Relaxed point defects in SiC (P63mc)

Each is one defect in a periodic cell, named by the atoms that it adds and removes. Nearby atoms may have rearranged, and its site needn't be the most stable one. Unless it was free, the lattice is the bulk crystal's, which may come from another functional.

B in place of one C atom (BC151Si152, charge -1), relaxed in r2SCAN:
304
Lattice="10.7765 7.9995 0 -1.5395 13.3324 0 3.079 0 20.1367" pbc="T T T"
Si 0 5.329 0.007
Si 3.08 5.332 0.005
Si 6.159 5.333 0.005
Si 1.539 7.997 0.005
Si 4.62 8 0.005
Si 7.701 8.001 0.007
Si -0.002 10.665 0.005
Si 3.077 10.666 0.005
Si 6.158 10.667 0.004
Si 1.535 13.333 0.007
Si 4.617 13.332 0.005
Si 7.697 13.332 0.004
Si 3.079 15.999 0.004
Si 6.158 15.998 0.004
Si 9.237 15.997 0.005
Si 7.698 18.665 0.004
C 1.555 2.675 1.863
C 0.001 5.332 1.892
C 3.082 5.335 1.89
C 6.159 5.334 1.89
C 1.54 7.998 1.891
C 4.62 8.001 1.89
C 7.698 8.001 1.892
C 10.776 7.983 1.863
C 0 10.663 1.89
C 3.077 10.666 1.891
C 6.155 10.668 1.889
C 9.223 10.675 1.863
C 1.538 13.332 1.892
C 4.617 13.332 1.891
C 7.696 13.335 1.889
C 3.082 16 1.89
C 6.158 15.999 1.889
C 9.238 15.998 1.89
C 7.696 18.663 1.889
Si 1.542 4.439 2.523
Si 4.62 4.444 2.519
Si 0.001 7.108 2.521
Si 3.082 7.111 2.52
Si 6.161 7.113 2.521
Si 9.242 7.113 2.523
Si 1.539 9.776 2.52
Si 4.618 9.779 2.52
Si 7.702 9.782 2.523
Si 10.777 9.778 2.497
Si -0.005 12.445 2.523
Si 3.077 12.445 2.521
Si 6.159 12.444 2.519
Si 9.237 12.439 2.523
Si 1.537 15.113 2.523
Si 4.62 15.11 2.519
Si 7.698 15.111 2.519
Si 6.158 17.777 2.519
Si 9.237 17.777 2.52
C 4.621 4.445 4.406
C 1.556 4.473 4.408
C 0.002 7.115 4.408
C 3.086 7.118 4.407
C 6.155 7.111 4.408
C 9.22 7.085 4.408
C 1.543 9.769 4.406
C 4.61 9.78 4.406
C 7.666 9.778 4.408
B 10.777 9.778 4.408
C 0.017 12.417 4.408
C 3.082 12.441 4.408
C 6.158 12.446 4.406
C 9.224 12.473 4.408
C 1.572 15.108 4.408
C 4.628 15.107 4.406
C 7.696 15.121 4.405
C 6.151 17.771 4.405
C 9.236 17.776 4.406
Si 1.559 0.879 5.044
Si 3.077 3.553 5.036
Si 1.548 6.229 5.037
Si 4.62 6.221 5.037
Si 7.694 6.215 5.036
Si 0 8.89 5.037
Si 3.08 8.889 5.037
Si 6.149 8.893 5.037
Si 9.218 8.879 5.044
Si 1.543 11.546 5.037
Si 4.621 11.556 5.037
Si 7.703 11.555 5.036
Si 10.778 11.578 5.044
Si 3.089 14.223 5.036
Si 6.164 14.223 5.036
Si 9.233 14.23 5.036
Si 4.618 16.884 5.036
Si 7.695 16.893 5.036
Si 9.237 19.56 5.036
C 3.079 3.555 6.934
C 1.543 6.228 6.934
C 4.62 6.222 6.932
C 7.695 6.22 6.933
C 3.08 8.89 6.933
C 6.154 8.89 6.934
C 1.543 11.551 6.933
C 4.621 11.556 6.932
C 7.701 11.556 6.934
C 3.085 14.221 6.933
C 6.162 14.223 6.932
C 9.237 14.228 6.933
C 4.619 16.886 6.932
C 7.697 16.892 6.932
C 10.777 16.89 6.932
C 9.237 19.558 6.934
C 1.559 0.878 6.955
C 9.219 8.88 6.955
C 10.778 11.578 6.955
Si 10.777 9.778 7.534
Si 3.081 1.774 7.56
Si 1.539 4.448 7.561
Si 4.617 4.443 7.554
Si 3.081 7.112 7.556
Si 6.159 7.112 7.555
Si 9.233 7.112 7.56
Si 1.54 9.777 7.556
Si 4.619 9.779 7.556
Si 7.696 9.776 7.561
Si 0.004 12.444 7.561
Si 3.08 12.444 7.555
Si 6.162 12.443 7.554
Si 9.241 12.448 7.56
Si 4.621 15.109 7.556
Si 7.7 15.113 7.556
Si 10.778 15.111 7.555
Si 6.157 17.778 7.556
Si 9.238 17.781 7.554
C 4.622 4.445 9.445
C 3.082 7.112 9.446
C 6.159 7.112 9.446
C 1.539 9.775 9.446
C 4.618 9.779 9.447
C 10.777 9.778 9.439
C 3.079 12.444 9.446
C 6.156 12.446 9.445
C 4.62 15.111 9.446
C 7.697 15.111 9.446
C 10.777 15.11 9.446
C 6.159 17.776 9.446
C 9.237 17.774 9.445
C 3.084 1.78 9.451
C 1.545 4.447 9.451
C 9.237 7.106 9.451
C 7.693 9.781 9.451
C 9.234 12.447 9.451
C 10.777 20.438 9.451
Si 1.538 2.666 10.068
Si 4.619 2.668 10.073
Si 3.082 5.333 10.073
Si 6.16 5.334 10.071
Si 1.54 7.998 10.071
Si 4.62 8.001 10.071
Si 7.7 8.001 10.071
Si 10.776 8.001 10.068
Si 3.077 10.666 10.071
Si 6.157 10.668 10.073
Si 9.239 10.665 10.068
Si 1.537 13.333 10.071
Si 4.617 13.333 10.071
Si 7.696 13.332 10.073
Si 10.777 13.33 10.071
Si 6.158 15.999 10.072
Si 9.237 15.997 10.071
Si 7.699 18.664 10.073
Si 10.775 18.663 10.073
C 1.54 2.666 11.959
C 4.62 2.667 11.962
C 3.082 5.334 11.962
C 6.16 5.334 11.961
C 1.54 7.998 11.961
C 4.619 8 11.961
C 7.697 7.999 11.961
C 10.776 7.999 11.96
C 3.078 10.665 11.961
C 6.155 10.667 11.963
C 9.236 10.665 11.96
C 1.539 13.332 11.961
C 4.617 13.333 11.961
C 7.695 13.333 11.962
C 10.777 13.332 11.961
C 6.158 15.998 11.961
C 9.237 15.996 11.961
C 7.698 18.663 11.962
C 10.776 18.662 11.962
Si 3.078 3.555 12.586
Si 6.158 3.556 12.587
Si 1.539 6.22 12.587
Si 4.62 6.222 12.587
Si 7.699 6.222 12.587
Si 3.078 8.887 12.586
Si 6.158 8.889 12.587
Si 9.237 8.888 12.585
Si 12.314 8.888 12.585
Si 1.537 11.554 12.586
Si 4.616 11.555 12.587
Si 7.697 11.554 12.586
Si 10.776 11.553 12.584
Si 3.077 14.221 12.587
Si 6.156 14.22 12.587
Si 9.236 14.218 12.587
Si 7.698 16.886 12.587
Si 10.776 16.885 12.587
Si 9.236 19.554 12.586
C 3.079 3.555 14.473
C 6.159 3.555 14.474
C 1.54 6.221 14.474
C 4.619 6.221 14.474
C 7.698 6.221 14.474
C 3.079 8.887 14.474
C 6.157 8.888 14.475
C 9.236 8.887 14.473
C 12.315 8.887 14.472
C 1.538 11.552 14.473
C 4.617 11.554 14.474
C 7.695 11.554 14.474
C 10.775 11.554 14.472
C 3.078 14.22 14.474
C 6.156 14.22 14.475
C 9.236 14.22 14.474
C 7.698 16.886 14.474
C 10.776 16.885 14.474
C 9.236 19.552 14.474
Si 3.077 1.776 15.105
Si 4.618 4.443 15.106
Si 7.698 4.443 15.106
Si 3.079 7.108 15.107
Si 6.158 7.11 15.107
Si 9.237 7.11 15.106
Si 1.538 9.774 15.105
Si 4.617 9.776 15.108
Si 7.697 9.776 15.107
Si 10.775 9.776 15.105
Si 3.076 12.442 15.105
Si 6.156 12.442 15.107
Si 9.235 12.441 15.105
Si 12.314 12.441 15.105
Si 4.617 15.109 15.106
Si 7.696 15.108 15.107
Si 10.775 15.107 15.107
Si 9.237 17.775 15.107
Si 10.775 20.442 15.105
C 3.078 1.776 16.996
C 4.619 4.443 16.997
C 7.699 4.444 16.996
C 3.078 7.108 16.999
C 6.157 7.109 17
C 9.236 7.109 16.999
C 1.538 9.771 16.996
C 4.617 9.775 17
C 7.696 9.776 17
C 10.774 9.776 16.996
C 3.077 12.441 16.996
C 6.155 12.442 16.999
C 9.233 12.443 16.996
C 12.314 12.442 16.996
C 4.618 15.109 16.997
C 7.695 15.108 16.999
C 10.775 15.107 16.999
C 9.236 17.775 16.999
C 10.775 20.44 16.996
Si 3.078 3.554 17.624
Si 6.16 3.555 17.622
Si 4.618 6.219 17.627
Si 7.698 6.221 17.626
Si 10.776 6.221 17.626
Si 3.078 8.885 17.627
Si 6.157 8.887 17.627
Si 9.237 8.888 17.626
Si 12.314 8.886 17.623
Si 1.538 11.549 17.622
Si 4.616 11.554 17.627
Si 7.695 11.554 17.626
Si 10.773 11.555 17.621
Si 3.078 14.219 17.624
Si 6.155 14.22 17.627
Si 9.235 14.22 17.626
Si 12.315 14.218 17.626
Si 7.697 16.886 17.626
Si 10.775 16.885 17.626
C 3.079 3.555 19.505
C 6.163 3.557 19.502
C 4.618 6.22 19.512
C 7.698 6.222 19.512
C 10.776 6.222 19.512
C 3.079 8.886 19.512
C 6.157 8.887 19.513
C 9.237 8.888 19.512
C 12.315 8.888 19.505
C 4.617 11.554 19.513
C 7.695 11.554 19.511
C 10.77 11.558 19.501
C 3.078 14.22 19.505
C 6.156 14.22 19.513
C 9.236 14.221 19.511
C 12.316 14.22 19.512
C 7.698 16.888 19.511
C 10.776 16.886 19.511
C 12.315 19.547 19.501
Si 4.624 2.669 20.134
Si 12.31 10.669 20.133
Si 12.315 21.325 20.133

B in place of one C atom (BC151Si152, charge +1), relaxed in r2SCAN:
304
Lattice="10.7765 7.9995 0 -1.5395 13.3324 0 3.079 0 20.1367" pbc="T T T"
C 10.777 7.98 1.848
C 9.219 10.68 1.845
C 1.555 2.678 1.855
C -0.002 5.332 1.885
C 3.079 5.333 1.884
C 6.156 5.332 1.886
C 1.539 7.996 1.885
C 4.62 7.999 1.885
C 7.699 7.999 1.883
C 0 10.661 1.885
C 3.077 10.665 1.887
C 6.156 10.666 1.883
C 1.536 13.33 1.886
C 4.615 13.33 1.886
C 7.693 13.334 1.883
C 3.077 15.997 1.885
C 6.154 15.998 1.885
C 9.235 15.998 1.886
C 7.696 18.662 1.884
Si 10.758 9.769 2.447
Si 1.534 4.442 2.51
Si 4.613 4.44 2.512
Si -0.001 7.11 2.512
Si 3.078 7.11 2.509
Si 6.158 7.11 2.507
Si 9.24 7.108 2.498
Si 1.54 9.772 2.511
Si 4.619 9.777 2.508
Si 7.701 9.78 2.496
Si -0.003 12.439 2.509
Si 3.077 12.442 2.512
Si 6.158 12.444 2.51
Si 9.234 12.446 2.509
Si 1.529 15.106 2.51
Si 4.616 15.107 2.511
Si 7.695 15.111 2.511
Si 6.157 17.774 2.509
Si 9.237 17.774 2.511
C 4.619 4.445 4.403
C 1.556 4.47 4.399
C 0.002 7.117 4.402
C 3.091 7.115 4.399
C 6.169 7.115 4.399
C 9.249 7.102 4.395
C 1.552 9.766 4.402
C 4.631 9.781 4.399
C 7.716 9.791 4.393
B 10.828 9.822 4.37
C 0.02 12.407 4.404
C 3.081 12.441 4.403
C 6.157 12.447 4.401
C 9.219 12.488 4.402
C 1.543 15.115 4.4
C 4.617 15.116 4.401
C 7.688 15.124 4.4
C 6.159 17.779 4.4
C 9.239 17.772 4.402
Si 3.068 3.554 5.045
Si 1.541 6.237 5.04
Si 4.619 6.22 5.038
Si 7.693 6.213 5.04
Si 0.005 8.887 5.037
Si 3.086 8.885 5.039
Si 6.158 8.884 5.04
Si 1.553 11.533 5.04
Si 4.623 11.557 5.038
Si 7.701 11.571 5.041
Si 3.084 14.212 5.044
Si 6.159 14.223 5.038
Si 9.227 14.245 5.037
Si 4.615 16.887 5.04
Si 7.697 16.89 5.038
Si 9.249 19.537 5.043
Si 1.56 0.821 5.082
Si 9.196 8.843 5.074
Si 10.749 11.613 5.069
C 3.078 3.556 6.935
C 1.546 6.23 6.93
C 4.625 6.225 6.928
C 7.705 6.225 6.927
C 3.088 8.891 6.929
C 6.168 8.893 6.926
C 9.237 8.885 6.941
C 1.547 11.551 6.932
C 4.624 11.559 6.929
C 7.704 11.563 6.932
C 3.085 14.222 6.931
C 6.162 14.225 6.929
C 9.238 14.233 6.931
C 4.622 16.891 6.93
C 7.701 16.893 6.93
C 10.782 16.891 6.93
C 9.245 19.553 6.935
C 1.561 0.873 6.962
C 10.777 11.584 6.959
Si 3.091 1.781 7.572
Si 4.623 4.447 7.559
Si 1.547 4.458 7.571
Si 3.086 7.116 7.559
Si 6.166 7.115 7.558
Si 9.25 7.105 7.569
Si 1.545 9.776 7.56
Si 4.624 9.784 7.558
Si 7.701 9.793 7.566
Si 10.794 9.793 7.561
Si 0.011 12.435 7.577
Si 3.083 12.445 7.56
Si 6.161 12.45 7.559
Si 9.239 12.461 7.572
Si 4.625 15.114 7.559
Si 7.7 15.117 7.56
Si 10.781 15.116 7.559
Si 6.165 17.778 7.559
Si 9.243 17.776 7.561
C 4.622 4.447 9.442
C 3.085 7.113 9.442
C 6.163 7.114 9.44
C 9.242 7.111 9.447
C 1.545 9.776 9.443
C 4.625 9.779 9.44
C 7.703 9.781 9.445
C 10.78 9.779 9.444
C 3.083 12.445 9.443
C 6.161 12.448 9.443
C 4.621 15.113 9.442
C 7.7 15.114 9.443
C 10.781 15.112 9.443
C 6.161 17.78 9.441
C 9.241 17.776 9.444
C 3.084 1.78 9.451
C 1.546 4.449 9.451
C 9.236 12.451 9.451
C 10.782 20.437 9.454
Si 1.544 2.671 10.077
Si 4.624 2.67 10.076
Si 3.085 5.337 10.076
Si 6.161 5.336 10.071
Si 1.544 8 10.072
Si 4.623 8.002 10.071
Si 7.701 8.002 10.073
Si 10.783 8 10.076
Si 3.083 10.667 10.071
Si 6.16 10.672 10.073
Si 9.241 10.673 10.075
Si 1.544 13.332 10.077
Si 4.621 13.336 10.073
Si 7.698 13.338 10.077
Si 10.78 13.337 10.076
Si 6.161 16.002 10.072
Si 9.241 15.999 10.073
Si 7.703 18.663 10.074
Si 10.781 18.661 10.078
C 1.541 2.667 11.959
C 4.621 2.668 11.958
C 3.083 5.335 11.958
C 6.161 5.335 11.955
C 1.543 7.999 11.956
C 4.622 8.001 11.955
C 7.7 8.001 11.957
C 10.778 7.999 11.959
C 3.083 10.666 11.955
C 6.161 10.668 11.955
C 9.238 10.667 11.958
C 1.542 13.332 11.959
C 4.62 13.334 11.956
C 7.697 13.336 11.959
C 10.778 13.334 11.959
C 6.159 16.001 11.956
C 9.239 15.999 11.957
C 7.699 18.665 11.957
C 10.779 18.663 11.96
Si 3.08 3.557 12.584
Si 6.16 3.557 12.584
Si 1.541 6.222 12.585
Si 4.621 6.223 12.584
Si 7.699 6.222 12.584
Si 3.082 8.888 12.583
Si 6.16 8.89 12.584
Si 9.239 8.889 12.585
Si 12.317 8.887 12.585
Si 1.542 11.553 12.584
Si 4.62 11.556 12.583
Si 7.698 11.557 12.585
Si 10.777 11.556 12.584
Si 3.08 14.222 12.585
Si 6.158 14.224 12.585
Si 9.238 14.222 12.585
Si 7.699 16.887 12.584
Si 10.779 16.885 12.585
Si 9.239 19.552 12.585
C 3.079 3.555 14.468
C 6.159 3.556 14.468
C 1.54 6.221 14.469
C 4.62 6.222 14.468
C 7.698 6.222 14.469
C 3.081 8.887 14.467
C 6.159 8.888 14.469
C 9.236 8.887 14.47
C 12.316 8.886 14.468
C 1.541 11.552 14.468
C 4.62 11.554 14.467
C 7.696 11.554 14.469
C 10.775 11.554 14.467
C 3.079 14.22 14.469
C 6.157 14.222 14.469
C 9.236 14.221 14.469
C 7.698 16.888 14.469
C 10.777 16.885 14.469
C 9.237 19.552 14.47
Si 3.078 1.776 15.097
Si 4.618 4.444 15.098
Si 7.698 4.444 15.099
Si 3.079 7.109 15.1
Si 6.158 7.11 15.101
Si 9.237 7.109 15.101
Si 1.54 9.773 15.098
Si 4.619 9.776 15.1
Si 7.697 9.777 15.101
Si 10.776 9.776 15.098
Si 3.079 12.441 15.098
Si 6.157 12.444 15.1
Si 9.235 12.443 15.098
Si 12.315 12.443 15.097
Si 4.618 15.11 15.099
Si 7.696 15.11 15.101
Si 10.776 15.108 15.1
Si 9.237 17.774 15.101
Si 10.777 20.44 15.098
C 3.077 1.775 16.989
C 4.618 4.443 16.989
C 7.699 4.444 16.991
C 3.078 7.107 16.992
C 6.157 7.109 16.993
C 9.237 7.109 16.994
C 1.538 9.77 16.989
C 4.617 9.774 16.993
C 7.695 9.776 16.993
C 10.773 9.775 16.989
C 3.078 12.44 16.989
C 6.155 12.443 16.993
C 9.231 12.443 16.989
C 12.313 12.442 16.988
C 4.618 15.109 16.99
C 7.695 15.109 16.993
C 10.774 15.106 16.992
C 9.236 17.774 16.993
C 10.775 20.439 16.99
Si 3.077 3.555 17.608
Si 6.158 3.555 17.61
Si 4.618 6.22 17.616
Si 7.697 6.221 17.617
Si 10.776 6.219 17.616
Si 3.078 8.884 17.616
Si 6.156 8.887 17.618
Si 9.235 8.887 17.616
Si 12.313 8.886 17.609
Si 1.538 11.547 17.609
Si 4.616 11.552 17.616
Si 7.694 11.554 17.616
Si 10.771 11.556 17.608
Si 3.078 14.218 17.61
Si 6.156 14.22 17.617
Si 9.234 14.22 17.616
Si 12.314 14.218 17.615
Si 7.697 16.886 17.617
Si 10.775 16.883 17.616
C 3.077 3.556 19.494
C 6.162 3.557 19.497
C 4.617 6.219 19.505
C 7.698 6.221 19.506
C 10.776 6.22 19.506
C 3.077 8.884 19.505
C 6.156 8.886 19.507
C 9.236 8.888 19.505
C 12.314 8.887 19.495
C 4.615 11.552 19.505
C 7.693 11.553 19.505
C 10.767 11.558 19.491
C 3.078 14.219 19.496
C 6.155 14.219 19.506
C 9.233 14.22 19.505
C 12.314 14.219 19.504
C 7.696 16.887 19.507
C 10.775 16.884 19.505
C 12.314 19.544 19.493
Si 4.619 2.667 20.11
Si 3.077 5.331 20.129
Si 6.156 5.332 20.129
Si 9.236 5.331 20.131
Si 4.616 7.997 20.131
Si 7.696 7.999 20.13
Si 10.777 7.999 20.127
Si 3.077 10.661 20.129
Si 6.155 10.664 20.131
Si 9.234 10.667 20.127
Si 12.306 10.671 20.108
Si 1.538 13.321 20.111
Si 4.615 13.33 20.13
Si 7.695 13.33 20.131
Si 10.773 13.332 20.128
Si 6.156 15.996 20.129
Si 9.236 15.996 20.131
Si 12.314 15.995 20.131
Si 10.776 18.661 20.128

B in place of one C atom (BC151Si152, atomic moments summing to 0.6 μB), relaxed in r2SCAN:
304
Lattice="10.7765 7.9995 0 -1.5395 13.3324 0 3.079 0 20.1367" pbc="T T T"
Si -0.001 5.332 -0.001
Si 6.156 5.332 0
Si 1.539 7.997 0
Si 4.618 7.999 -0.001
Si -0.001 10.661 -0.002
Si 3.078 10.665 0.001
Si 1.537 13.331 -0.001
Si 4.615 13.333 0.001
Si 7.693 13.332 -0.002
Si 6.155 15.998 -0.001
Si 9.236 15.996 0.001
C 1.553 2.676 1.854
C -0.002 5.332 1.888
C 3.079 5.333 1.887
C 6.157 5.334 1.889
C 1.541 7.997 1.888
C 4.621 8 1.888
C 7.7 8 1.886
C 10.776 7.98 1.854
C 0 10.661 1.888
C 3.079 10.666 1.89
C 6.158 10.668 1.886
C 9.22 10.677 1.852
C 1.537 13.331 1.889
C 4.616 13.334 1.89
C 7.693 13.335 1.887
C 3.076 16 1.888
C 6.156 16 1.888
C 9.236 15.996 1.889
C 7.698 18.662 1.886
Si 1.536 4.441 2.514
Si 4.616 4.444 2.516
Si 0.001 7.108 2.516
Si 3.081 7.11 2.514
Si 6.161 7.113 2.514
Si 9.242 7.111 2.508
Si 1.541 9.774 2.515
Si 4.621 9.778 2.513
Si 7.703 9.78 2.507
Si 10.77 9.774 2.459
Si -0.003 12.441 2.514
Si 3.077 12.444 2.516
Si 6.157 12.446 2.516
Si 9.235 12.443 2.515
Si 1.53 15.11 2.513
Si 4.616 15.112 2.514
Si 7.695 15.112 2.516
Si 6.157 17.778 2.514
Si 9.238 17.774 2.516
C 4.616 4.442 4.405
C 1.55 4.47 4.402
C -0.001 7.116 4.405
C 3.086 7.116 4.402
C 6.162 7.113 4.404
C 9.24 7.096 4.402
C 1.549 9.767 4.404
C 4.624 9.781 4.402
C 7.702 9.785 4.4
B 10.808 9.809 4.379
C 0.019 12.405 4.406
C 3.081 12.441 4.405
C 6.159 12.448 4.405
C 9.216 12.485 4.405
C 1.547 15.111 4.402
C 4.619 15.112 4.402
C 7.691 15.124 4.404
C 6.155 17.777 4.403
C 9.238 17.772 4.405
Si 3.066 3.553 5.041
Si 1.542 6.234 5.038
Si 4.616 6.22 5.036
Si 7.692 6.215 5.038
Si 0.004 8.888 5.036
Si 3.084 8.887 5.036
Si 6.157 8.888 5.039
Si 1.549 11.537 5.037
Si 4.623 11.559 5.036
Si 7.702 11.566 5.041
Si 3.082 14.217 5.04
Si 6.16 14.226 5.037
Si 9.226 14.239 5.037
Si 4.615 16.887 5.037
Si 7.695 16.892 5.036
Si 9.246 19.544 5.041
Si 1.562 0.833 5.07
Si 9.205 8.853 5.072
Si 10.754 11.608 5.062
C 3.075 3.556 6.935
C 1.542 6.23 6.931
C 4.62 6.223 6.929
C 7.698 6.22 6.929
C 3.082 8.89 6.929
C 6.159 8.889 6.929
C 9.228 8.88 6.95
C 1.545 11.552 6.932
C 4.623 11.556 6.929
C 7.701 11.558 6.935
C 3.083 14.221 6.931
C 6.16 14.224 6.93
C 9.236 14.23 6.932
C 4.618 16.889 6.929
C 7.697 16.89 6.93
C 10.778 16.892 6.93
C 9.241 19.555 6.936
C 1.557 0.873 6.959
C 10.773 11.582 6.959
Si 10.785 9.787 7.548
Si 3.085 1.778 7.565
Si 4.618 4.445 7.558
Si 1.539 4.454 7.566
Si 3.082 7.114 7.559
Si 6.16 7.111 7.558
Si 9.24 7.104 7.567
Si 1.542 9.778 7.56
Si 4.62 9.78 7.558
Si 7.696 9.783 7.564
Si 0.007 12.438 7.572
Si 3.083 12.444 7.558
Si 6.161 12.448 7.559
Si 9.238 12.455 7.57
Si 4.621 15.112 7.558
Si 7.698 15.114 7.56
Si 10.777 15.115 7.558
Si 6.159 17.775 7.559
Si 9.239 17.777 7.559
C 3.082 1.779 9.449
C 4.619 4.445 9.445
C 3.081 7.112 9.445
C 6.159 7.111 9.443
C 9.239 7.109 9.448
C 1.541 9.777 9.446
C 4.62 9.778 9.443
C 7.698 9.779 9.447
C 10.779 9.779 9.441
C 3.08 12.444 9.444
C 6.16 12.444 9.445
C 4.62 15.11 9.444
C 7.697 15.112 9.446
C 10.777 15.112 9.444
C 6.158 17.777 9.444
C 9.238 17.777 9.446
C 1.542 4.448 9.451
C 9.235 12.448 9.454
C 10.779 20.439 9.454
Si 1.542 2.669 10.074
Si 4.62 2.667 10.074
Si 3.08 5.335 10.075
Si 6.158 5.333 10.072
Si 1.54 8 10.073
Si 4.62 8 10.072
Si 7.698 8 10.073
Si 10.778 8.001 10.074
Si 3.08 10.666 10.073
Si 6.158 10.667 10.074
Si 9.239 10.668 10.074
Si 1.542 13.332 10.076
Si 4.62 13.332 10.072
Si 7.697 13.334 10.076
Si 10.777 13.336 10.077
Si 6.158 15.999 10.073
Si 9.237 16 10.073
Si 7.698 18.664 10.074
Si 10.778 18.664 10.076
C 1.539 2.667 11.961
C 4.619 2.666 11.959
C 3.079 5.333 11.96
C 6.157 5.332 11.959
C 1.539 7.999 11.96
C 4.618 7.999 11.958
C 7.697 7.999 11.959
C 10.776 8 11.96
C 3.079 10.665 11.959
C 6.158 10.665 11.959
C 9.238 10.666 11.96
C 1.54 13.332 11.962
C 4.619 13.331 11.959
C 7.696 13.333 11.961
C 10.776 13.333 11.963
C 6.158 15.998 11.96
C 9.237 15.999 11.959
C 7.697 18.665 11.96
C 10.776 18.664 11.961
Si 3.079 3.555 12.585
Si 6.158 3.554 12.586
Si 1.539 6.222 12.587
Si 4.618 6.221 12.586
Si 7.696 6.221 12.585
Si 3.079 8.887 12.586
Si 6.157 8.887 12.585
Si 9.236 8.888 12.586
Si 12.316 8.888 12.587
Si 1.539 11.553 12.587
Si 4.618 11.553 12.586
Si 7.696 11.554 12.586
Si 10.776 11.555 12.588
Si 3.08 14.22 12.586
Si 6.157 14.22 12.587
Si 9.236 14.222 12.587
Si 7.697 16.887 12.586
Si 10.776 16.887 12.587
Si 9.236 19.553 12.586
C 3.077 3.554 14.471
C 6.157 3.553 14.472
C 1.538 6.22 14.473
C 4.617 6.22 14.471
C 7.696 6.22 14.471
C 3.077 8.886 14.472
C 6.156 8.887 14.472
C 9.235 8.887 14.472
C 12.314 8.887 14.472
C 1.538 11.552 14.473
C 4.617 11.553 14.472
C 7.696 11.553 14.472
C 10.775 11.554 14.474
C 3.078 14.219 14.471
C 6.156 14.219 14.472
C 9.235 14.22 14.473
C 7.696 16.886 14.472
C 10.775 16.885 14.472
C 9.235 19.553 14.472
Si 3.077 1.775 15.102
Si 4.617 4.442 15.102
Si 7.696 4.443 15.102
Si 3.077 7.108 15.104
Si 6.156 7.109 15.103
Si 9.235 7.109 15.103
Si 1.538 9.773 15.103
Si 4.616 9.775 15.104
Si 7.695 9.775 15.103
Si 10.774 9.775 15.104
Si 3.078 12.441 15.104
Si 6.156 12.441 15.104
Si 9.233 12.442 15.103
Si 12.315 12.442 15.104
Si 4.617 15.107 15.103
Si 7.695 15.108 15.104
Si 10.774 15.108 15.104
Si 9.235 17.775 15.103
Si 10.774 20.441 15.103
C 3.078 1.776 16.992
C 4.617 4.443 16.993
C 7.697 4.443 16.993
C 3.078 7.108 16.996
C 6.157 7.109 16.996
C 9.235 7.109 16.995
C 1.538 9.773 16.994
C 4.617 9.775 16.996
C 7.696 9.776 16.996
C 10.775 9.776 16.994
C 3.078 12.441 16.994
C 6.156 12.442 16.996
C 9.234 12.443 16.994
C 12.314 12.443 16.994
C 4.617 15.108 16.994
C 7.696 15.109 16.996
C 10.774 15.108 16.997
C 9.236 17.774 16.996
C 10.775 20.44 16.994
Si 3.077 3.554 17.618
Si 6.158 3.554 17.616
Si 4.617 6.22 17.621
Si 7.696 6.22 17.62
Si 10.775 6.22 17.62
Si 3.077 8.885 17.621
Si 6.156 8.886 17.622
Si 9.236 8.887 17.62
Si 12.315 8.886 17.618
Si 1.538 11.55 17.617
Si 4.617 11.553 17.622
Si 7.696 11.553 17.621
Si 10.772 11.555 17.617
Si 3.077 14.219 17.618
Si 6.156 14.219 17.621
Si 9.234 14.219 17.621
Si 12.314 14.219 17.622
Si 7.695 16.887 17.621
Si 10.775 16.885 17.621
C 3.077 3.557 19.501
C 6.161 3.558 19.498
C 4.618 6.22 19.507
C 7.697 6.221 19.508
C 10.775 6.219 19.508
C 3.078 8.884 19.508
C 6.157 8.887 19.509
C 9.235 8.888 19.507
C 12.313 8.886 19.502
C 4.617 11.552 19.509
C 7.694 11.555 19.508
C 10.769 11.558 19.497
C 3.079 14.218 19.501
C 6.156 14.221 19.508
C 9.233 14.221 19.508
C 12.313 14.219 19.508
C 7.696 16.888 19.508
C 10.775 16.883 19.508
C 12.315 19.545 19.498
Si 4.622 2.669 20.119
Si 6.157 5.332 20.135
Si 10.775 7.998 20.133
Si 9.235 10.667 20.133
Si 12.307 10.67 20.12
Si 1.539 13.322 20.122
Si 6.155 15.999 20.135
Si 10.776 18.662 20.133
